Crystal record: Ti4C3As (R-3m)

Ti4C3As was derived from Ti4C3Bi (R-3m; itself a constructed crystal) by replacing Bi by As.

VASP relaxed the cell in r2SCAN, with PBE PAW potentials (C, Ti_sv, As), a 520 eV cutoff, Gaussian smearing of 0.1 eV. That geometry also served for RPA@r2SCAN (VASP). A copy was also relaxed with PBEsol (VASP) and the machine-learned potential PET-OMAD-S.

Computing times, on virtual CPUs of a shared Intel Xeon server
Method | k-points | One run
r2SCAN (VASP) | 13×13×13 | not given
PBEsol (VASP) | 13×13×13 | not given
RPA@r2SCAN (VASP) | n/a | not given
PET-OMAD-S | n/a | under 1 s on 1 CPU
PBEsol+DMFT (w2dynamics) | 12×12×12 | 18 min on 8 CPUs
One run is the wall time to compute the 8-atom cell from scratch, at fixed geometry with those k-points, plus any analysis of its bands, orbitals and charges, which differs between methods. The RPA's time for a cell covers about twenty starts of its program, on the primitive cell and several k-meshes, which count as one run. DMFT's k-points and times are for primitive cells, which can have fewer atoms, and one run covers its bands and all the iterations of its loop.

The formation energy's elemental references include diamond-cubic C. The RPA's numerical error is about 5 meV per atom in a crystal with a clear gap and 15 in one without, or at times three times that, so it doesn't resolve smaller differences. The density of states is a broadened average over interpolated bands, and can be 20% or more from the value at the Fermi level itself.

The crystal is trigonal (R-3m). Its primitive cell in extended XYZ format, in Å:
8
Lattice="-3.1488 0 0 1.5744 -2.727 0 1.5744 0.909 10.9576" pbc="T T T"
C 0 0 0
C 0 0 8.44
C 0 -1.818 2.518
Ti 0 0 3.575
Ti 0 -1.818 7.383
Ti -1.574 -0.909 1.191
Ti 1.574 -0.909 9.767
As 1.574 -0.909 5.479

Property | Method and value
Formation energy (eV/atom) | r2SCAN gives −1.016, PBEsol gives −0.918, RPA@r2SCAN gives −0.894, PET-OMAD-S gives −0.941
Volume per atom (Å³) | r2SCAN gives 11.76, PBEsol gives 11.48, PET-OMAD-S gives 11.52
Bulk modulus (GPa) | PET-OMAD-S gives 188
Density of states at E_F (states/eV per atom) | r2SCAN gives 0.33, PBEsol gives 0.42

It has no band gap in r2SCAN, and the states at the Fermi level are mainly Ti d. Dynamical mean-field theory (PBEsol+DMFT in w2dynamics; U = 3.7 eV and J = 0.57 eV on Ti d; a static U of 2 eV on As p) describes the paramagnet at 600 K. Such results depend on U and J, and some true Mott insulators stay metals. The paramagnet is a Fermi liquid. It has a mass enhancement of 1.1 and no large unscreened d moment.

At 0 K, PET-OMAD-S finds no imaginary vibration in a supercell of 32 atoms.